Relaxed structures: Pnma BaCu2S2(100) on Pm-3m BaZrO3(100)

2 cells of BaCu2S2(100) on 5 of BaZrO3(100), with [010] along [010]; the film is strained by +4.8% and +1.6% in the plane and −3.1% along its normal. The learned potential PET-MAD placed the film on the substrate, for up to three pairs of terminations. DFT then relaxed up to 6 Å on each side of the interface, with the rest of the substrate held and the rest of the film rigid, and the same atoms of each slab alone.

The interface (45 Ba, 40 Cu, 75 O, 40 S and 25 Zr atoms), relaxed in r2SCAN+rVV10:
225
Lattice="4.1947 0 0 0 20.9735 0 0 0 56" pbc="T T F"
O 0.002 2.095 6.899
Zr 2.095 2.093 6.927
O 2.101 4.192 6.9
O 0.002 6.289 6.899
Zr 2.095 6.288 6.927
O 2.101 8.387 6.9
O 0.002 10.484 6.899
Zr 2.095 10.483 6.927
O 2.101 12.582 6.9
O 0.002 14.679 6.899
Zr 2.095 14.677 6.927
O 2.101 16.776 6.9
O 0.002 18.873 6.899
Zr 2.095 18.872 6.927
O 2.101 20.971 6.9
Ba 4.193 4.192 8.834
Ba 4.193 8.387 8.834
Ba 4.193 12.581 8.834
Ba 4.193 16.776 8.834
Ba 4.193 20.971 8.834
O 2.1 2.096 8.91
O 2.1 6.29 8.91
O 2.1 10.485 8.91
O 2.1 14.68 8.91
O 2.1 18.875 8.91
O 2.1 -0.001 11.022
O 0.001 2.095 11.02
Zr 2.095 2.096 11.03
O 2.1 4.194 11.022
O 0.001 6.289 11.02
Zr 2.095 6.291 11.03
O 2.1 8.388 11.022
O 0.001 10.484 11.02
Zr 2.095 10.486 11.03
O 2.1 12.583 11.022
O 0.001 14.679 11.02
Zr 2.095 14.68 11.03
O 2.1 16.778 11.022
O 0.001 18.873 11.02
Zr 2.095 18.875 11.03
Ba 0 0 13.105
O 2.097 2.097 13.105
Ba 0 4.195 13.105
O 2.097 6.292 13.105
Ba 0 8.389 13.105
O 2.097 10.487 13.105
Ba 0 12.584 13.105
O 2.097 14.681 13.105
Ba 0 16.779 13.105
O 2.097 18.876 13.105
O 2.097 0 15.202
O 0 2.097 15.202
Zr 2.097 2.097 15.202
O 2.097 4.195 15.202
O 0 6.292 15.202
Zr 2.097 6.292 15.202
O 2.097 8.389 15.202
O 0 10.487 15.202
Zr 2.097 10.487 15.202
O 2.097 12.584 15.202
O 0 14.681 15.202
Zr 2.097 14.681 15.202
O 2.097 16.779 15.202
O 0 18.876 15.202
Zr 2.097 18.876 15.202
Ba 0 0 17.299
O 2.097 2.097 17.299
Ba 0 4.195 17.299
O 2.097 6.292 17.299
Ba 0 8.389 17.299
O 2.097 10.487 17.299
Ba 0 12.584 17.299
O 2.097 14.681 17.299
Ba 0 16.779 17.299
O 2.097 18.876 17.299
O 2.097 0 19.397
O 0 2.097 19.397
Zr 2.097 2.097 19.397
O 2.097 4.195 19.397
O 0 6.292 19.397
Zr 2.097 6.292 19.397
O 2.097 8.389 19.397
O 0 10.487 19.397
Zr 2.097 10.487 19.397
O 2.097 12.584 19.397
O 0 14.681 19.397
Zr 2.097 14.681 19.397
O 2.097 16.779 19.397
O 0 18.876 19.397
Zr 2.097 18.876 19.397
O 2.089 6.285 21.425
Ba 4.183 8.37 21.444
Ba 0.008 0.04 21.491
O 2.101 2.048 21.504
Ba 4.191 4.202 21.454
O 2.071 10.566 21.494
Ba 4.186 12.555 21.5
O 2.101 14.654 21.548
Ba 0.008 16.791 21.503
O 2.115 18.881 21.497
O 2.091 4.193 23.446
O 2.075 8.385 23.423
Zr 2.075 6.284 23.536
O 4.177 6.277 23.479
Zr 2.107 2.143 23.636
Zr 2.063 10.449 23.616
O 4.157 10.528 23.599
O 2.113 16.775 23.639
O 0.027 18.872 23.575
Zr 2.124 18.923 23.607
O 2.112 0.027 23.671
O 0.006 2.084 23.653
O 0.007 14.677 23.68
Zr 2.107 14.655 23.653
O 2.094 12.575 23.762
O 2.08 6.247 25.531
Ba 4.1 8.264 25.482
Ba 0.039 16.852 25.531
Ba 0.019 4.375 25.573
Ba 0.047 0.064 25.708
O 2.089 2.336 25.715
O 1.986 10.212 25.663
Ba 0.027 12.423 25.726
O 2.153 18.928 25.656
O 2.095 14.72 25.803
Cu 2.316 2.688 27.603
Cu 1.849 9.816 27.627
Cu 2.204 14.915 27.602
Cu 2.257 18.81 27.581
S 0.544 8.015 28.414
S 0.17 18.345 28.4
S 2.582 11.758 28.489
S 2.46 0.616 28.585
Cu 0.444 5.68 28.644
S 2.521 4.633 28.834
Cu 3.974 10.064 29.037
Cu 0.344 16.152 29.036
Cu 0.4 20.563 29.138
S 2.451 15.39 29.684
Ba 0.335 2.555 30.277
Ba 0.409 13.016 30.384
Ba 2.488 7.779 30.663
Ba 2.398 18.392 30.791
S 0.336 10.087 31.47
S 0.331 20.637 31.541
Cu 2.448 15.291 32.139
Cu 2.43 0.41 32.223
Cu 2.438 10.857 32.18
Cu 2.431 4.827 32.334
S 0.34 6.083 32.622
S 0.34 16.569 32.622
S 2.439 2.617 32.939
S 2.439 13.104 32.939
Cu 0.34 8.35 33.297
Cu 0.34 18.837 33.297
Cu 0.338 3.881 33.506
Cu 0.338 14.367 33.506
S 2.438 9.136 34.14
S 2.438 19.622 34.14
Ba 0.34 0.923 34.876
Ba 0.34 11.41 34.876
Ba 2.436 6.164 35.135
Ba 2.436 16.651 35.135
S 0.342 3.889 35.873
S 0.342 14.376 35.873
Cu 2.439 9.126 36.505
Cu 2.439 19.613 36.505
Cu 2.437 3.105 36.714
Cu 2.437 13.591 36.714
S 0.341 7.858 37.072
S 0.341 18.345 37.072
S 2.436 0.837 37.393
S 2.436 11.324 37.393
Cu 0.341 5.593 37.75
Cu 0.341 16.08 37.75
Cu 0.34 10.058 37.958
Cu 0.34 20.544 37.958
S 2.438 4.806 38.587
S 2.438 15.292 38.587
Ba 0.341 2.531 39.321
Ba 0.341 13.017 39.321
Ba 2.438 7.776 39.59
Ba 2.438 18.262 39.59
S 0.339 10.051 40.325
S 0.339 20.537 40.325
Cu 2.435 4.812 40.95
Cu 2.435 15.299 40.95
Cu 2.439 0.35 41.162
Cu 2.439 10.837 41.162
S 0.34 6.083 41.522
S 0.34 16.569 41.522
S 2.439 2.617 41.839
S 2.439 13.104 41.839
Cu 0.34 8.35 42.197
Cu 0.34 18.837 42.197
Cu 0.338 3.881 42.406
Cu 0.338 14.367 42.406
S 2.438 9.136 43.04
S 2.438 19.622 43.04
Ba 0.34 0.923 43.776
Ba 0.34 11.41 43.776
Ba 2.485 6.172 44.083
Ba 2.485 16.659 44.083
S 0.407 3.884 44.771
S 0.407 14.371 44.771
Cu 2.082 9.199 45.352
Cu 2.082 19.686 45.352
Cu 2.51 3.206 45.606
Cu 2.51 13.693 45.606
S 0.398 7.719 46.002
S 0.398 18.205 46.002
S 2.519 0.854 46.169
S 2.519 11.34 46.169
Cu 0.401 5.508 46.851
Cu 4.105 9.777 46.887
Cu 0.401 15.995 46.851
Cu 4.105 20.264 46.887
S 2.51 4.696 47.651
S 2.51 15.183 47.651
Ba 0.428 2.288 48.064
Ba 0.428 12.775 48.064
Ba 2.275 7.879 48.557
Ba 2.275 18.365 48.557
S 0.208 9.936 49.153
S 0.208 20.422 49.153

The strained slab of Pnma BaCu2S2(100) alone (20 Ba, 40 Cu and 40 S atoms), relaxed in r2SCAN+rVV10:
100
Lattice="4.1947 0 0 0 20.9735 0 0 0 34.56" pbc="T T F"
Cu 2.404 9.066 6.676
Cu 2.403 19.552 6.676
S 0.312 8.019 6.892
S 0.312 18.506 6.892
Cu 2.416 3.046 7.037
Cu 2.417 13.533 7.037
S 2.413 0.886 7.266
S 2.414 11.373 7.266
Cu 0.315 5.844 7.658
Cu 0.316 16.331 7.658
Cu 0.302 10.162 7.791
Cu 0.301 20.649 7.792
S 2.412 4.915 8.183
S 2.413 15.402 8.183
Ba 0.317 2.508 9.23
Ba 0.318 12.994 9.23
Ba 2.411 7.858 9.455
Ba 2.41 18.345 9.455
S 0.315 10.099 10.218
S 0.315 20.586 10.219
Cu 2.414 4.808 10.696
Cu 2.422 15.294 10.694
Cu 2.412 0.37 10.986
Cu 2.413 10.857 10.986
S 0.314 6.097 11.341
S 0.314 16.584 11.341
S 2.413 2.632 11.658
S 2.413 13.118 11.658
Cu 0.314 8.365 12.017
Cu 0.314 18.852 12.017
Cu 0.312 3.895 12.226
Cu 0.312 14.382 12.226
S 2.412 9.15 12.86
S 2.412 19.637 12.86
Ba 0.314 0.937 13.595
Ba 0.314 11.424 13.595
Ba 2.41 6.179 13.854
Ba 2.41 16.666 13.854
S 0.316 3.904 14.592
S 0.316 14.391 14.592
Cu 2.413 9.141 15.225
Cu 2.413 19.627 15.225
Cu 2.411 3.119 15.433
Cu 2.411 13.606 15.433
S 0.315 7.872 15.791
S 0.315 18.359 15.791
S 2.41 0.851 16.112
S 2.41 11.338 16.112
Cu 0.315 5.608 16.469
Cu 0.315 16.094 16.469
Cu 0.314 10.072 16.677
Cu 0.314 20.559 16.677
S 2.412 4.82 17.306
S 2.412 15.307 17.306
Ba 0.315 2.545 18.04
Ba 0.315 13.032 18.04
Ba 2.412 7.79 18.31
Ba 2.412 18.277 18.31
S 0.313 10.065 19.044
S 0.313 20.552 19.044
Cu 2.409 4.827 19.669
Cu 2.409 15.314 19.669
Cu 2.413 0.364 19.881
Cu 2.413 10.851 19.881
S 0.314 6.097 20.241
S 0.314 16.584 20.241
S 2.413 2.632 20.558
S 2.413 13.118 20.558
Cu 0.314 8.365 20.916
Cu 0.314 18.852 20.916
Cu 0.312 3.895 21.125
Cu 0.312 14.382 21.125
S 2.412 9.15 21.759
S 2.412 19.637 21.759
Ba 0.314 0.937 22.495
Ba 0.314 11.424 22.495
Ba 2.458 6.186 22.802
Ba 2.458 16.673 22.802
S 0.381 3.898 23.491
S 0.381 14.385 23.491
Cu 2.056 9.213 24.071
Cu 2.056 19.7 24.071
Cu 2.484 3.22 24.325
Cu 2.484 13.707 24.325
S 0.372 7.733 24.721
S 0.372 18.22 24.721
S 2.493 0.868 24.888
S 2.493 11.355 24.888
Cu 0.375 5.523 25.571
Cu 4.079 9.792 25.606
Cu 0.375 16.009 25.571
Cu 4.079 20.279 25.606
S 2.484 4.71 26.371
S 2.484 15.197 26.371
Ba 0.402 2.303 26.783
Ba 0.402 12.789 26.783
Ba 2.249 7.893 27.277
Ba 2.249 18.38 27.277
S 0.182 9.95 27.872
S 0.182 20.437 27.872

The interface (45 Ba, 40 Cu, 75 O, 40 S and 25 Zr atoms), relaxed in r2SCAN+rVV10:
225
Lattice="4.1947 0 0 0 20.9735 0 0 0 56" pbc="T T F"
O 2.089 2.092 6.968
O 2.089 6.287 6.968
O 2.089 10.481 6.968
O 2.089 14.676 6.968
O 2.089 18.871 6.968
Ba 0.007 0.002 7.118
Ba 0.007 4.197 7.118
Ba 0.007 8.392 7.118
Ba 0.007 12.586 7.118
Ba 0.007 16.781 7.118
Zr 2.098 2.097 9.009
O 4.193 2.091 9.035
O 2.095 4.192 9.035
Zr 2.098 6.291 9.009
O 4.193 6.285 9.035
O 2.095 8.387 9.035
Zr 2.098 10.486 9.009
O 4.193 10.48 9.035
O 2.095 12.582 9.035
Zr 2.098 14.681 9.009
O 4.193 14.675 9.035
O 2.095 16.776 9.035
Zr 2.098 18.876 9.009
O 4.193 18.869 9.035
O 2.095 20.971 9.035
Ba 0 -0.001 11.183
O 2.097 2.096 11.16
Ba 0 4.194 11.183
O 2.097 6.29 11.16
Ba 0 8.389 11.183
O 2.097 10.485 11.16
Ba 0 12.583 11.183
O 2.097 14.68 11.16
Ba 0 16.778 11.183
O 2.097 18.875 11.16
O 2.097 0 13.25
O 0 2.097 13.25
Zr 2.097 2.097 13.25
O 2.097 4.195 13.25
O 0 6.292 13.25
Zr 2.097 6.292 13.25
O 2.097 8.389 13.25
O 0 10.487 13.25
Zr 2.097 10.487 13.25
O 2.097 12.584 13.25
O 0 14.681 13.25
Zr 2.097 14.681 13.25
O 2.097 16.779 13.25
O 0 18.876 13.25
Zr 2.097 18.876 13.25
Ba 0 0 15.347
O 2.097 2.097 15.347
Ba 0 4.195 15.347
O 2.097 6.292 15.347
Ba 0 8.389 15.347
O 2.097 10.487 15.347
Ba 0 12.584 15.347
O 2.097 14.681 15.347
Ba 0 16.779 15.347
O 2.097 18.876 15.347
O 2.097 0 17.444
O 0 2.097 17.444
Zr 2.097 2.097 17.444
O 2.097 4.195 17.444
O 0 6.292 17.444
Zr 2.097 6.292 17.444
O 2.097 8.389 17.444
O 0 10.487 17.444
Zr 2.097 10.487 17.444
O 2.097 12.584 17.444
O 0 14.681 17.444
Zr 2.097 14.681 17.444
O 2.097 16.779 17.444
O 0 18.876 17.444
Zr 2.097 18.876 17.444
Ba 0 0 19.542
O 2.097 2.097 19.542
Ba 0 4.195 19.542
O 2.097 6.292 19.542
Ba 0 8.389 19.542
O 2.097 10.487 19.542
Ba 0 12.584 19.542
O 2.097 14.681 19.542
Ba 0 16.779 19.542
O 2.097 18.876 19.542
Zr 2.081 2.112 21.647
O 4.174 2.08 21.607
O 2.088 4.196 21.568
Zr 2.093 6.258 21.637
O 4.192 6.322 21.616
O 0.002 10.512 21.624
Zr 2.1 10.482 21.61
O 2.102 12.597 21.586
Zr 2.108 14.688 21.611
O 2.106 16.757 21.616
O 0.014 18.831 21.624
Zr 2.108 18.89 21.634
O 2.095 8.398 21.654
O 0.011 14.673 21.68
O 2.096 20.963 21.65
O 2.001 2.189 23.739
Ba 4.19 8.352 23.682
O 2.105 10.643 23.715
Ba 0.014 12.57 23.689
Ba 0.031 16.855 23.723
O 2.156 18.768 23.725
Ba 4.186 0.023 23.76
O 2.104 6.144 23.756
O 2.128 14.628 23.778
Ba 4.173 4.186 23.866
O 2.067 8.417 25.317
O 4.079 2.126 25.546
O 2.124 20.94 25.548
O 4.188 6.329 25.733
Zr 2.105 10.465 25.712
O 2.132 16.721 25.654
Zr 2.047 1.993 25.796
Zr 2.115 6.445 25.781
O 0 10.313 25.761
O 2.091 12.543 25.768
Zr 2.15 14.722 25.753
Zr 2.123 18.874 25.796
O 0.072 18.985 25.766
O 1.972 4.191 26.011
O 0.034 14.478 25.951
Cu 0.259 12.963 27.141
Cu 1.16 4.363 27.658
Cu 0.009 9.434 27.682
Cu 4.188 20.203 27.749
S 0.838 1.273 28.281
S 2.516 8.001 28.264
S 2.589 18.61 28.391
S 0.371 11.483 28.696
Cu 2.636 5.865 29.016
Cu 2.24 10.205 29.005
Cu 2.586 16.352 29.007
Cu 2.134 20.659 29.165
S 0.492 15.544 29.521
S 0.494 5.047 29.597
Ba 2.74 2.665 30.268
Ba 2.548 13.252 30.289
Ba 0.42 8.04 30.724
Ba 0.43 18.475 30.755
S 2.52 10.283 31.417
S 2.579 20.788 31.458
Cu 0.468 15.431 31.903
Cu 0.606 4.945 32.011
Cu 0.429 11.091 32.135
Cu 0.496 0.582 32.177
S 2.564 6.276 32.564
S 2.564 16.763 32.564
S 0.469 2.81 32.881
S 0.469 13.297 32.881
Cu 2.565 8.544 33.24
Cu 2.565 19.03 33.24
Cu 2.562 4.074 33.448
Cu 2.562 14.561 33.448
S 0.468 9.329 34.083
S 0.468 19.816 34.083
Ba 2.564 1.116 34.818
Ba 2.564 11.603 34.818
Ba 0.466 6.358 35.077
Ba 0.466 16.845 35.077
S 2.566 4.083 35.815
S 2.566 14.57 35.815
Cu 0.469 9.32 36.447
Cu 0.469 19.806 36.447
Cu 0.466 3.298 36.656
Cu 0.466 13.785 36.656
S 2.565 8.051 37.014
S 2.565 18.538 37.014
S 0.466 1.03 37.335
S 0.466 11.517 37.335
Cu 2.565 5.787 37.692
Cu 2.565 16.273 37.692
Cu 2.564 10.251 37.9
Cu 2.564 20.738 37.9
S 0.468 4.999 38.529
S 0.468 15.486 38.529
Ba 2.565 2.724 39.263
Ba 2.565 13.211 39.263
Ba 0.468 7.969 39.533
Ba 0.468 18.456 39.533
S 2.563 10.244 40.267
S 2.563 20.731 40.267
Cu 0.465 5.006 40.892
Cu 0.465 15.492 40.892
Cu 0.468 0.543 41.104
Cu 0.468 11.03 41.104
S 2.564 6.276 41.464
S 2.564 16.763 41.464
S 0.469 2.81 41.781
S 0.469 13.297 41.781
Cu 2.565 8.544 42.139
Cu 2.565 19.03 42.139
Cu 2.562 4.074 42.348
Cu 2.562 14.561 42.348
S 0.468 9.329 42.982
S 0.468 19.816 42.982
Ba 2.564 1.116 43.718
Ba 2.564 11.603 43.718
Ba 0.514 6.365 44.025
Ba 0.514 16.852 44.025
S 2.631 4.077 44.713
S 2.631 14.564 44.713
Cu 0.111 9.392 45.294
Cu 0.111 19.879 45.294
Cu 0.539 3.399 45.548
Cu 0.539 13.886 45.548
S 2.623 7.912 45.944
S 2.623 18.399 45.944
S 0.549 1.047 46.111
S 0.549 11.534 46.111
Cu 2.625 5.701 46.793
Cu 2.135 9.971 46.829
Cu 2.625 16.188 46.793
Cu 2.135 20.457 46.829
S 0.54 4.889 47.593
S 0.54 15.376 47.593
Ba 2.652 2.481 48.006
Ba 2.652 12.968 48.006
Ba 0.305 8.072 48.499
Ba 0.305 18.559 48.499
S 2.432 10.129 49.095
S 2.432 20.616 49.095

The interface (45 Ba, 40 Cu, 75 O, 40 S and 25 Zr atoms), relaxed in r2SCAN+rVV10:
225
Lattice="4.1947 0 0 0 20.9735 0 0 0 56" pbc="T T F"
O 2.089 2.092 7.016
O 2.089 6.287 7.016
O 2.089 10.481 7.016
O 2.089 14.676 7.016
O 2.089 18.871 7.016
Ba 0.007 0.002 7.166
Ba 0.007 4.197 7.166
Ba 0.007 8.392 7.166
Ba 0.007 12.586 7.166
Ba 0.007 16.781 7.166
Zr 2.098 2.097 9.057
O 4.193 2.091 9.083
O 2.095 4.192 9.083
Zr 2.098 6.291 9.057
O 4.193 6.285 9.083
O 2.095 8.387 9.083
Zr 2.098 10.486 9.057
O 4.193 10.48 9.083
O 2.095 12.582 9.083
Zr 2.098 14.681 9.057
O 4.193 14.675 9.083
O 2.095 16.776 9.083
Zr 2.098 18.876 9.057
O 4.193 18.869 9.083
O 2.095 20.971 9.083
Ba 0 -0.001 11.23
O 2.097 2.096 11.208
Ba 0 4.194 11.23
O 2.097 6.29 11.208
Ba 0 8.389 11.23
O 2.097 10.485 11.208
Ba 0 12.583 11.23
O 2.097 14.68 11.208
Ba 0 16.778 11.23
O 2.097 18.875 11.208
O 2.097 0 13.297
O 0 2.097 13.297
Zr 2.097 2.097 13.297
O 2.097 4.195 13.297
O 0 6.292 13.297
Zr 2.097 6.292 13.297
O 2.097 8.389 13.297
O 0 10.487 13.297
Zr 2.097 10.487 13.297
O 2.097 12.584 13.297
O 0 14.681 13.297
Zr 2.097 14.681 13.297
O 2.097 16.779 13.297
O 0 18.876 13.297
Zr 2.097 18.876 13.297
Ba 0 0 15.395
O 2.097 2.097 15.395
Ba 0 4.195 15.395
O 2.097 6.292 15.395
Ba 0 8.389 15.395
O 2.097 10.487 15.395
Ba 0 12.584 15.395
O 2.097 14.681 15.395
Ba 0 16.779 15.395
O 2.097 18.876 15.395
O 2.097 0 17.492
O 0 2.097 17.492
Zr 2.097 2.097 17.492
O 2.097 4.195 17.492
O 0 6.292 17.492
Zr 2.097 6.292 17.492
O 2.097 8.389 17.492
O 0 10.487 17.492
Zr 2.097 10.487 17.492
O 2.097 12.584 17.492
O 0 14.681 17.492
Zr 2.097 14.681 17.492
O 2.097 16.779 17.492
O 0 18.876 17.492
Zr 2.097 18.876 17.492
Ba 0 0 19.589
O 2.097 2.097 19.589
Ba 0 4.195 19.589
O 2.097 6.292 19.589
Ba 0 8.389 19.589
O 2.097 10.487 19.589
Ba 0 12.584 19.589
O 2.097 14.681 19.589
Ba 0 16.779 19.589
O 2.097 18.876 19.589
O 2.099 0.003 21.641
O 2.096 12.571 21.645
O 0.002 2.099 21.668
Zr 2.099 2.1 21.673
O 2.098 4.198 21.663
O 0 6.322 21.678
Zr 2.097 6.283 21.699
O 2.096 8.406 21.738
Zr 2.095 10.491 21.688
O 4.192 10.484 21.733
Zr 2.095 14.682 21.662
O 4.191 14.669 21.655
O 2.097 16.776 21.672
O 0.001 18.872 21.655
Zr 2.098 18.89 21.657
O 2.084 14.571 23.745
Ba 4.193 16.839 23.736
O 2.102 18.928 23.748
O 2.102 2.1 23.78
Ba 0.002 4.178 23.834
O 2.099 6.237 23.794
Ba 4.192 8.345 23.838
Ba 4.188 12.63 23.8
Ba 0.005 20.946 23.789
O 2.09 10.602 23.881
O 2.098 16.825 25.469
O 2.11 20.918 25.644
O 0.002 6.187 25.745
O 2.093 8.42 25.726
O 4.18 14.676 25.711
O 0.007 18.853 25.732
Zr 2.103 1.96 25.806
O 0.006 2.101 25.801
Zr 2.084 14.853 25.759
Zr 2.101 18.873 25.768
O 2.102 4.103 25.949
Zr 2.098 6.33 25.882
Zr 2.088 10.491 25.876
O 4.184 10.627 26.058
O 2.084 12.658 26.055
Ba 0.009 3.913 27.826
Ba 4.17 12.997 27.797
S 2.029 15.447 28.432
S 2.104 6.119 28.461
Cu 4.13 16.498 28.541
Cu 0.012 7.005 28.63
S 2.099 1.512 28.69
Cu 3.242 20.64 28.805
Cu 4.167 10.119 29.211
S 2.071 11.24 29.279
S 3.957 18.657 29.425
Cu 2.064 13.529 30.222
Cu 1.774 19.298 30.273
Cu 2.104 3.085 30.353
S 4.164 8.257 30.417
Cu 2.066 9.29 30.567
S 0.007 3.818 31.047
S 4.161 14.169 31.052
Ba 2.081 16.483 31.605
Ba 2.075 6.207 31.676
Ba 4.139 0.814 31.923
Ba 4.157 11.307 32.187
S 2.028 19.53 32.627
S 2.058 9.116 32.954
Cu 4.155 3.839 33.381
Cu 4.155 14.326 33.381
Cu 4.152 8.304 33.589
Cu 4.152 18.791 33.589
S 2.056 2.571 33.947
S 2.056 13.057 33.947
S 4.152 6.036 34.269
S 4.152 16.523 34.269
Cu 2.057 0.306 34.625
Cu 2.057 10.793 34.625
Cu 2.055 4.77 34.833
Cu 2.055 15.257 34.833
S 4.154 10.005 35.463
S 4.154 20.492 35.463
Ba 2.056 7.73 36.196
Ba 2.056 18.217 36.196
Ba 4.154 2.488 36.466
Ba 4.154 12.975 36.466
S 2.055 4.763 37.2
S 2.055 15.25 37.2
Cu 4.151 10.012 37.826
Cu 4.151 20.499 37.826
Cu 4.154 5.55 38.037
Cu 4.154 16.036 38.037
S 2.055 0.795 38.397
S 2.055 11.282 38.397
S 4.155 7.816 38.714
S 4.155 18.303 38.714
Cu 2.056 3.063 39.073
Cu 2.056 13.55 39.073
Cu 2.054 9.08 39.282
Cu 2.054 19.567 39.282
S 4.154 3.848 39.916
S 4.154 14.335 39.916
Ba 2.056 6.122 40.651
Ba 2.056 16.609 40.651
Ba 4.152 0.877 40.91
Ba 4.152 11.364 40.91
S 2.058 9.089 41.648
S 2.058 19.576 41.648
Cu 4.155 3.839 42.28
Cu 4.155 14.326 42.28
Cu 4.152 8.304 42.489
Cu 4.152 18.791 42.489
S 2.056 2.571 42.847
S 2.056 13.057 42.847
S 4.152 6.036 43.168
S 4.152 16.523 43.168
Cu 2.057 0.306 43.525
Cu 2.057 10.793 43.525
Cu 2.055 4.77 43.733
Cu 2.055 15.257 43.733
S 4.154 10.003 44.319
S 4.154 20.49 44.319
Ba 2.055 7.802 44.899
Ba 2.055 18.289 44.899
Ba 4.154 2.396 45.632
Ba 4.154 12.882 45.632
S 2.055 4.819 46.019
S 2.055 15.306 46.019
Cu 4.152 5.66 46.528
Cu 4.152 16.147 46.528
Cu 4.151 9.932 46.719
Cu 4.151 20.418 46.719
S 2.054 0.452 47.261
S 2.054 10.939 47.261
S 4.157 7.62 47.742
S 4.157 18.107 47.742
Cu 2.067 8.762 47.854
Cu 2.067 19.249 47.854
Cu 2.058 2.286 48.565
Cu 2.058 12.773 48.565
S 4.155 3.261 48.905
S 4.155 13.748 48.905
Ba 2.057 5.431 49.039
Ba 2.057 15.918 49.039

The strained slab of Pnma BaCu2S2(100) alone (20 Ba, 40 Cu and 40 S atoms), relaxed in r2SCAN+rVV10:
100
Lattice="4.1947 0 0 0 20.9735 0 0 0 34.56" pbc="T T F"
Ba 4.144 3.196 6.803
Ba 4.146 13.681 6.802
S 2.047 5.383 6.934
S 2.049 15.869 6.935
Cu 4.145 6.327 7.249
Cu 4.146 16.812 7.25
S 2.045 0.988 8.038
Cu 4.144 10.349 7.972
S 2.048 11.474 8.037
Cu 4.137 20.835 7.973
S 4.146 8.172 8.555
S 4.147 18.659 8.555
Cu 2.048 9.203 9.075
Cu 2.047 19.689 9.074
Cu 2.048 2.943 9.297
Cu 2.049 13.43 9.295
S 4.145 3.779 9.806
S 4.146 14.265 9.806
Ba 2.048 6.207 10.198
Ba 2.05 16.694 10.199
Ba 4.147 0.804 10.92
Ba 4.147 11.291 10.92
S 2.049 9.081 11.507
S 2.049 19.567 11.507
Cu 4.149 3.845 12.105
Cu 4.149 14.331 12.105
Cu 4.146 8.31 12.313
Cu 4.146 18.796 12.313
S 2.05 2.576 12.671
S 2.05 13.063 12.671
S 4.146 6.042 12.992
S 4.146 16.529 12.992
Cu 2.05 0.311 13.349
Cu 2.05 10.798 13.349
Cu 2.049 4.776 13.557
Cu 2.049 15.262 13.557
S 4.148 10.011 14.186
S 4.148 20.497 14.186
Ba 2.05 7.736 14.92
Ba 2.05 18.222 14.92
Ba 4.148 2.494 15.19
Ba 4.148 12.981 15.19
S 2.049 4.769 15.924
S 2.049 15.256 15.924
Cu 4.145 10.018 16.549
Cu 4.145 20.504 16.549
Cu 4.148 5.555 16.761
Cu 4.148 16.042 16.761
S 2.049 0.801 17.121
S 2.049 11.288 17.121
S 4.149 7.822 17.438
S 4.149 18.309 17.438
Cu 2.05 3.069 17.796
Cu 2.05 13.555 17.796
Cu 2.048 9.086 18.005
Cu 2.048 19.573 18.005
S 4.148 3.854 18.639
S 4.148 14.341 18.639
Ba 2.05 6.128 19.375
Ba 2.05 16.615 19.375
Ba 4.146 0.883 19.633
Ba 4.146 11.369 19.633
S 2.051 9.095 20.372
S 2.051 19.581 20.372
Cu 4.149 3.845 21.004
Cu 4.149 14.331 21.004
Cu 4.146 8.31 21.212
Cu 4.146 18.796 21.212
S 2.05 2.576 21.57
S 2.05 13.063 21.57
S 4.146 6.042 21.892
S 4.146 16.529 21.892
Cu 2.05 0.311 22.248
Cu 2.05 10.798 22.248
Cu 2.049 4.776 22.456
Cu 2.049 15.262 22.456
S 4.148 10.008 23.043
S 4.148 20.495 23.043
Ba 2.049 7.808 23.623
Ba 2.049 18.294 23.623
Ba 4.148 2.401 24.356
Ba 4.148 12.888 24.356
S 2.049 4.825 24.743
S 2.049 15.311 24.743
Cu 4.146 5.666 25.252
Cu 4.146 16.153 25.252
Cu 4.145 9.937 25.442
Cu 4.145 20.424 25.442
S 2.048 0.458 25.984
S 2.048 10.945 25.984
S 4.151 7.626 26.465
S 4.151 18.113 26.465
Cu 2.061 8.768 26.578
Cu 2.061 19.254 26.578
Cu 2.052 2.292 27.289
Cu 2.052 12.779 27.289
S 4.149 3.267 27.629
S 4.149 13.753 27.629
Ba 2.05 5.437 27.763
Ba 2.05 15.924 27.763
